Relaxed surfaces of Sr2O2K5 (P4/mmm)

Miller indices refer to the conventional cell with roughly a = 5.1 Å, c = 51.6 Å. A slab's termination, or an adsorbate's site, needn't be the most stable one. Unless it was free, the lattice is the bulk crystal's, which may come from another functional.

A (001) slab (15 K, 6 O and 6 Sr atoms), relaxed in r2SCAN+rVV10 with the first 17 atoms held:
27
Lattice="5.0645 0 0 0 5.0645 0 0 0 64.5119" pbc="T T F"
O 2.532 2.532 12.859
O 0 0 13.026
Sr 2.532 0 12.981
Sr 0 2.532 12.981
K 0 0 16.01
K 2.532 2.532 18.838
K 0 0 21.765
K 2.532 2.532 24.695
K 0 0 27.628
K 2.532 2.532 30.531
K 0 0 33.457
K 2.532 2.532 36.371
K 0 0 39.285
K 2.532 2.532 42.211
K 0 0 45.114
K 2.532 2.532 48.047
K 0 0 50.977
Sr 2.532 0 7.84
Sr 0 2.532 7.84
O 0 0 7.927
O 2.532 2.532 7.87
Sr 0 0 10.425
O 2.532 0 10.406
O 0 2.532 10.406
Sr 2.532 2.532 10.392
K 2.532 2.532 53.85
K 0 0 56.823

A (001) slab (15 K, 6 O and 6 Sr atoms), relaxed in r2SCAN+rVV10 with the first 20 atoms held:
27
Lattice="5.0645 0 0 0 5.0645 0 0 0 64.6678" pbc="T T F"
K 2.532 2.532 13.637
K 0 0 16.57
K 2.532 2.532 19.473
K 0 0 22.399
K 2.532 2.532 25.313
K 0 0 28.227
K 2.532 2.532 31.152
K 0 0 34.056
K 2.532 2.532 36.989
K 0 0 39.919
K 2.532 2.532 42.846
K 0 0 45.674
O 0 0 48.658
Sr 2.532 0 48.703
Sr 0 2.532 48.703
O 2.532 2.532 48.825
Sr 0 0 51.281
O 2.532 0 51.281
O 0 2.532 51.281
Sr 2.532 2.532 51.281
K 2.532 2.532 7.764
K 0 0 10.746
O 2.532 2.532 53.733
O 0 0 53.907
Sr 2.532 0 53.863
Sr 0 2.532 53.863
K 0 0 56.984
